Relaxed point defects in Al2SnO5 (Cmcm)

Each is one defect in a periodic cell, named by the atoms that it adds and removes. Nearby atoms may have rearranged, and its site needn't be the most stable one. Unless it was free, the lattice is the bulk crystal's, which may come from another functional.

One interstitial Mg atom (Al20MgO50Sn10, charge +2), loosely relaxed in r2SCAN:
81
Lattice="0 -9.5708 0 0 0 10.0575 -9.0923 -4.7854 0" pbc="T T T"
Al -0.038 -8.284 0.495
Al -7.29 -8.242 0.516
Al -3.625 -8.239 0.518
Al -5.458 -3.453 0.507
Al -1.783 -3.499 0.498
O -9.077 -7.767 0.631
O -1.835 -7.766 0.628
O -7.297 -12.54 0.666
O -3.619 -2.97 0.664
O -5.46 -7.898 0.878
O -5.458 -5.183 1.04
O -1.811 -5.207 1.084
O -0.008 -0.42 1.084
O -7.094 -9.984 1.191
O -3.819 -9.984 1.191
O -5.458 -12.23 2.512
Sn -7.343 -11.487 2.513
Mg -5.458 -9.323 2.51
O -0.062 -7.501 2.518
O -7.278 -7.397 2.513
O -3.636 -7.396 2.5
Sn -9.082 -6.549 2.512
Sn -1.828 -6.55 2.512
Sn -5.458 -6.448 2.512
O -1.758 -2.715 2.511
Sn -3.572 -1.918 2.511
O -7.094 -9.983 3.832
O -3.819 -9.984 3.832
O -1.815 -5.207 3.938
O -0.01 -0.421 3.939
O -5.458 -5.184 3.983
O -5.455 -7.9 4.141
O -7.294 -12.539 4.361
O -9.078 -7.766 4.395
O -1.841 -7.766 4.393
O -3.619 -2.97 4.356
Al -0.039 -8.282 4.523
Al -7.289 -8.239 4.507
Al -3.626 -8.243 4.51
Al -5.455 -3.453 4.516
Al -1.785 -3.499 4.525
Al -7.265 -10.876 5.535
Al -3.65 -10.876 5.538
Al -9.084 -6.091 5.57
Al -1.832 -6.09 5.57
O -5.456 -11.382 5.663
O -7.218 -6.629 5.662
O -3.696 -6.631 5.664
O 0 -6.592 5.666
Al -5.457 -6.005 5.653
O -1.825 -1.808 5.666
O -9.078 -13.944 6.141
O -7.265 -9.166 6.096
O -3.648 -9.167 6.099
O -1.84 -4.374 6.143
O -5.453 -4.313 6.155
Sn -9.083 -12.556 7.538
O -7.279 -11.651 7.541
Sn -7.273 -7.822 7.538
Sn -3.644 -7.823 7.541
O -9.078 -6.915 7.536
O -5.458 -6.897 7.54
O -1.838 -6.915 7.541
Sn -1.832 -2.985 7.54
Sn -5.456 -2.925 7.541
O -3.635 -2.079 7.545
O -9.075 -13.945 8.936
O -1.837 -4.374 8.937
O -5.461 -4.314 8.925
O -7.27 -9.165 8.982
O -3.648 -9.165 8.985
O -9.09 -11.379 9.413
O -5.459 -11.383 9.42
O -7.221 -6.63 9.417
O -3.695 -6.629 9.418
Al -5.458 -6.007 9.429
O -1.822 -1.807 9.416
Al -7.265 -10.874 9.542
Al -3.649 -10.875 9.543
Al -9.084 -6.09 9.51
Al -1.829 -6.091 9.51
